Relaxed surfaces of Zr2Al5Si (P21/m)

Miller indices refer to the conventional cell with roughly a = 5.3 Å, b = 5.5 Å, c = 9.4 Å, beta = 92.8°. A slab's termination, or an adsorbate's site, needn't be the most stable one. Unless it was free, the lattice is the bulk crystal's, which may come from another functional.

A (001) slab (20 Al, 4 Si and 8 Zr atoms), relaxed in r2SCAN:
32
Lattice="5.2792 0 0 0 5.5007 0 0 0 31.4511" pbc="T T F"
Al 4.461 1.375 7.403
Al 1.674 2.788 7.538
Al 1.674 5.463 7.538
Zr 4.241 4.126 7.596
Al 0.204 2.755 9.839
Si 2.762 4.126 9.781
Al 0.204 5.496 9.839
Zr 2.863 1.375 9.895
Si 1.519 1.375 12.212
Al 4.161 2.753 12.212
Zr 1.53 4.126 12.164
Al 4.161 5.498 12.212
Zr 0.121 1.375 14.488
Al 2.74 2.751 14.563
Al 0.067 4.126 14.569
Al 2.74 5.5 14.563
Al 1.252 0.001 16.888
Al 3.925 1.375 16.882
Al 1.252 2.749 16.888
Zr 3.871 4.126 16.963
Al 5.11 0.003 19.239
Al 5.11 2.747 19.239
Si 2.473 4.126 19.239
Zr 2.462 1.375 19.287
Al 3.788 0.004 21.612
Al 3.788 2.746 21.612
Zr 1.129 4.126 21.556
Si 1.23 1.375 21.67
Al 2.319 0.038 23.913
Zr 5.031 1.375 23.855
Al 2.319 2.713 23.913
Al 4.81 4.126 24.048

A (001) slab (20 Al, 4 Si and 8 Zr atoms), relaxed in r2SCAN:
32
Lattice="5.2792 0 0 0 5.5007 0 0 0 31.525" pbc="T T F"
Si 1.725 1.375 7.262
Zr 1.88 4.126 7.51
Al 4.575 2.783 7.568
Al 4.575 5.468 7.568
Zr 0.51 1.375 9.826
Al 3.112 0 9.879
Al 3.112 2.75 9.879
Al 0.446 4.126 9.893
Al 4.307 1.375 12.199
Al 1.659 2.754 12.223
Al 1.659 5.497 12.223
Zr 4.28 4.126 12.315
Al 0.243 0.002 14.575
Zr 2.876 1.375 14.64
Al 0.243 2.749 14.575
Si 2.877 4.126 14.569
Al 4.179 2.752 16.95
Zr 1.545 4.126 16.885
Al 4.179 5.499 16.95
Si 1.544 1.375 16.956
Zr 0.141 1.375 19.21
Al 2.762 0.004 19.302
Al 2.762 2.746 19.302
Al 0.115 4.126 19.326
Al 1.31 0 21.646
Al 3.975 1.375 21.632
Al 1.31 2.75 21.646
Zr 3.911 4.126 21.699
Al 5.125 0.032 23.957
Zr 2.541 1.375 24.015
Al 5.125 2.718 23.957
Si 2.697 4.126 24.263

A (121) slab (50 Al, 10 Si and 20 Zr atoms), relaxed in r2SCAN:
80
Lattice="10.9821 0 0 5.4943 10.565 0 0 0 24.4433" pbc="T T F"
Si 5.504 3.316 7.209
Si 5.473 8.593 7.265
Al 10.969 9.176 7.438
Al 4.076 0.993 7.501
Al 6.91 0.952 7.469
Zr 2.852 3.581 7.461
Al 10.973 4.05 7.534
Al 4.147 6.217 7.545
Al 9.499 6.334 7.548
Al 12.473 6.277 7.515
Zr 8.11 8.884 7.498
Al 9.566 0.907 7.634
Al 1.398 0.988 7.616
Zr 8.126 3.55 7.613
Al 6.851 6.26 7.604
Zr 13.833 8.813 7.609
Si 8.234 2.111 9.843
Al 2.744 2.159 9.827
Zr 10.912 2.213 9.804
Al 4.137 4.764 9.826
Si 13.735 7.325 9.808
Zr 11.047 7.468 9.782
Al 9.588 10.077 9.826
Al 12.374 10.08 9.839
Zr 5.559 2.175 9.857
Al 6.848 4.841 9.908
Al 12.395 4.789 9.854
Al 9.57 4.856 9.896
Zr 5.424 7.453 9.936
Al 8.227 7.477 9.869
Al 6.858 10.108 9.88
Al 15.092 10.091 9.926
Al 12.371 8.645 12.148
Si 5.494 0.744 12.176
Zr 2.828 0.759 12.204
Zr 8.169 0.775 12.233
Al 11 0.797 12.245
Al 4.122 3.386 12.191
Al 9.603 3.427 12.244
Al 12.368 3.383 12.199
Al 10.971 6.013 12.198
Zr 13.801 6.035 12.21
Zr 8.161 6.051 12.24
Al 9.619 8.646 12.172
Al 6.867 3.424 12.252
Si 5.494 6.067 12.267
Al 6.864 8.729 12.271
Al 15.094 8.731 12.295
Al 1.418 1.954 14.547
Al 4.141 1.969 14.535
Al 12.373 7.284 14.518
Zr 11.059 9.922 14.507
Al 6.852 2.046 14.617
Al 9.576 2.021 14.589
Zr 5.43 4.636 14.586
Zr 11.059 4.597 14.639
Si 2.755 4.699 14.6
Al 8.244 4.652 14.616
Al 4.109 7.295 14.604
Al 6.895 7.298 14.618
Al 9.625 7.268 14.563
Al 8.256 9.899 14.574
Si 13.73 10.05 14.635
Zr 5.435 9.907 14.661
Al 4.137 0.55 16.84
Zr 2.862 3.261 16.83
Al 9.59 5.822 16.827
Al 12.404 5.903 16.809
Zr 13.632 8.562 16.834
Al 1.489 0.477 16.895
Al 9.498 0.534 16.928
Al 6.842 0.594 16.899
Al 10.998 2.76 16.909
Al 6.913 5.817 16.942
Zr 8.373 8.491 16.946
Zr 8.136 3.23 16.982
Al 4.079 5.859 16.974
Al 5.514 8.199 17.005
Si 5.485 3.494 17.234
Si 11.01 8.782 17.178

A (010) slab (20 Al, 4 Si and 8 Zr atoms), relaxed in r2SCAN with the first 16 atoms held:
32
Lattice="5.2792 0 0 0.4289 9.3821 0 0 0 24.6272" pbc="T T F"
Si 3.313 1.2 10.25
Zr 4.732 3.464 10.25
Al 0.943 5.848 10.25
Zr 2.399 8.263 10.25
Al 0.678 1.183 11.627
Al 2.109 3.527 11.626
Al 3.599 5.855 11.625
Al 5.03 8.2 11.625
Zr 3.309 1.12 13.001
Al 4.765 3.534 13.001
Zr 0.977 5.918 13.001
Si 2.395 8.182 13.001
Al 0.678 1.183 14.375
Al 2.109 3.527 14.375
Al 3.599 5.855 14.377
Al 5.03 8.2 14.377
Al 5.316 3.195 7.259
Si 3.382 7.612 7.326
Zr 0.979 6.023 7.519
Zr 3.31 1.036 7.647
Al 2.122 3.549 8.842
Al 0.68 1.198 8.888
Al 3.591 5.759 8.938
Al 5.09 8.257 9
Zr 2.399 8.27 15.721
Zr 4.726 3.464 15.821
Si 3.336 1.178 16.128
Al 0.923 5.87 16.071
Al 0.71 1.171 17.008
Al 2.093 3.494 17.019
Al 3.558 5.883 17.006
Al 5.02 8.251 16.998

A (10-2) slab (30 Al, 6 Si and 12 Zr atoms), relaxed in r2SCAN:
48
Lattice="5.5007 0 0 0 13.8069 0 0 0 24.8953" pbc="T T F"
Si 1.375 11.463 7.365
Al 0.01 5.104 7.659
Al 2.741 5.104 7.659
Zr 4.126 12.015 7.683
Al 4.126 2.78 8.323
Al 2.785 9.537 8.371
Al 5.467 9.537 8.371
Zr 1.375 2.735 8.555
Al 1.375 7.187 8.973
Al 2.769 0.317 9.219
Al 5.482 0.317 9.219
Zr 4.126 7.097 9.23
Zr 1.375 11.569 10.133
Si 4.126 11.411 10.209
Al 0.009 4.685 10.296
Al 2.742 4.685 10.296
Si 1.375 2.165 11.104
Al 0.018 9.065 11.08
Al 2.732 9.065 11.08
Zr 4.126 2.19 11.194
Al -0.001 13.501 11.917
Al 2.751 13.501 11.917
Zr 1.375 6.629 12.043
Al 4.126 6.642 11.995
Al 1.375 11.038 12.9
Zr 4.126 11.051 12.852
Al 0.001 4.178 12.978
Al 2.75 4.178 12.978
Zr 1.375 1.683 13.701
Si 4.126 1.709 13.791
Al 2.768 8.615 13.815
Al 5.483 8.615 13.815
Al 2.759 12.995 14.599
Al 5.492 12.995 14.599
Si 1.375 6.269 14.687
Zr 4.126 6.11 14.762
Al 0.019 3.556 15.676
Al 2.731 3.556 15.676
Zr 1.375 10.583 15.666
Al 4.126 10.493 15.922
Zr 4.126 1.138 16.34
Al 0.034 8.143 16.524
Al 2.716 8.143 16.524
Al 1.375 1.093 16.573
Zr 1.375 5.665 17.212
Al 2.76 12.576 17.236
Al 5.491 12.576 17.236
Si 4.126 6.217 17.531

A (012) slab (30 Al, 6 Si and 12 Zr atoms), relaxed in r2SCAN:
48
Lattice="5.2792 0 0 0.4289 14.4588 0 0 0 25.7493" pbc="T T F"
Al 1.175 4.7 7.667
Si 4.251 12.006 7.951
Al 1.676 2.289 8.434
Al 3.181 6.08 8.488
Al 4.681 9.644 8.453
Al 0.769 13.532 8.527
Zr 4.267 3.488 9.238
Zr 0.489 7.1 9.196
Zr 1.978 10.951 9.262
Zr 3.31 14.291 9.418
Al 3.117 8.229 10.111
Al 0.185 1.017 10.245
Al 1.663 4.526 10.241
Al 4.608 11.799 10.387
Si 2.863 2.024 10.998
Al 4.311 5.6 11.032
Al 0.571 9.218 11.033
Si 1.915 12.855 11.14
Al 1.668 6.68 11.903
Al 0.206 3.063 11.959
Al 3.15 10.265 11.985
Al 4.605 13.89 12.052
Zr 1.562 0.542 12.857
Zr 2.859 4.024 12.893
Zr 4.299 7.684 12.861
Zr 0.551 11.34 12.888
Al 0.245 5.135 13.697
Al 4.216 1.503 13.79
Al 1.7 8.76 13.764
Al 3.183 12.345 13.847
Si 2.935 6.17 14.61
Al 4.279 9.806 14.716
Al 0.539 13.425 14.717
Si 1.558 2.541 14.751
Al 0.242 7.226 15.362
Al 2.758 0.04 15.508
Al 4.236 3.549 15.504
Al 1.733 10.796 15.638
Zr 1.541 4.733 16.331
Zr 0.154 1.078 16.511
Zr 2.873 8.073 16.488
Zr 4.361 11.925 16.553
Al 4.081 5.493 17.222
Al 2.745 2.276 17.315
Al 5.448 9.381 17.296
Al 1.669 12.944 17.262
Si 0.6 7.019 17.798
Al 3.675 14.325 18.082

A (11-1) slab (30 Al, 6 Si and 12 Zr atoms), relaxed in r2SCAN:
48
Lattice="7.6241 0 0 -3.3584 10.0135 0 0 0 25.7153" pbc="T T F"
Al -2.48 7.453 7.655
Si 6.683 2.648 7.932
Al 2.695 7.261 8.419
Al 4.314 2.243 8.457
Al -0.158 4.875 8.509
Al -1.771 9.783 8.471
Zr 6.446 0.165 9.235
Zr 4.636 5.025 9.249
Zr -0.059 7.567 9.233
Zr 1.578 2.508 9.362
Al 3.581 0.328 10.115
Al 1.829 5.412 10.175
Al 4.773 7.886 10.23
Al 6.423 2.934 10.373
Si 3.618 3.279 11.007
Al 1.963 8.249 11
Si 0.718 0.67 11.054
Al -1.064 5.764 11.092
Al 5.484 1.017 11.936
Al -0.841 8.562 11.932
Al 0.806 3.619 12.001
Al 3.772 6.085 11.973
Zr 2.691 1.465 12.784
Zr 3.95 8.94 12.821
Zr 5.56 3.86 12.931
Zr 0.942 6.398 12.894
Al -0.179 1.705 13.714
Al 1.12 9.253 13.742
Al 2.767 4.307 13.78
Al -1.891 6.776 13.784
Al -1.668 9.573 14.624
Si 4.633 2.046 14.708
Si -0.091 4.654 14.661
Al 2.929 7.088 14.715
Al 1.828 2.39 15.342
Al 0.119 7.452 15.485
Al 3.063 9.926 15.541
Al 4.67 4.996 15.6
Zr 6.672 2.816 16.354
Zr 3.615 0.299 16.466
Zr 1.804 5.159 16.48
Zr 4.951 7.771 16.483
Al 0.785 0.449 17.207
Al -0.961 5.555 17.244
Al 3.936 3.081 17.259
Al 2.197 8.077 17.296
Si 1.568 2.676 17.784
Al -0.252 7.884 18.061
